Relaxed crystal structures

CaMn2Bi2 (P21/m), relaxed in r2SCAN+rVV10:
{"group": "P2_1/m", "cell": {"a": 7.564, "b": 4.361, "c": 7.891, "beta": 93.79}, "sites": [["Ca", "2e", 0.0171, 0.25, 0.2482], ["Mn", "2e", 0.4964, 0.25, 0.1838], ["Mn", "2e", 0.6209, 0.25, 0.5787], ["Bi", "2e", 0.26, 0.25, 0.6137], ["Bi", "2e", 0.7381, 0.25, 0.9204]]}

GdBiS3 (R3c), relaxed in r2SCAN+rVV10:
{"group": "R3c", "cell": {"a": 7.042, "c": 18.571}, "sites": [["Gd", "6a", 0, 0, 0], ["Bi", "6a", 0, 0, 0.2027], ["S", "18b", 0.0097, 0.303, 0.1001]]}

GdBiS3 (Pnma), relaxed in r2SCAN+rVV10:
{"group": "Pnma", "cell": {"a": 11.092, "b": 3.865, "c": 10.915}, "sites": [["Gd", "4c", 0.6873, 0.75, 0.4973], ["Bi", "4c", 0.5153, 0.25, 0.1962], ["S", "4c", 0.6267, 0.75, 0.0518], ["S", "4c", 0.7208, 0.25, 0.3138], ["S", "4c", 0.4559, 0.75, 0.3788]]}

GdBiSe3 (Pnma), relaxed in r2SCAN+rVV10:
{"group": "Pnma", "cell": {"a": 11.652, "b": 4.009, "c": 11.378}, "sites": [["Gd", "4c", 0.6888, 0.75, 0.4997], ["Bi", "4c", 0.5178, 0.25, 0.1981], ["Se", "4c", 0.6258, 0.75, 0.0493], ["Se", "4c", 0.7236, 0.25, 0.3141], ["Se", "4c", 0.4581, 0.75, 0.3798]]}
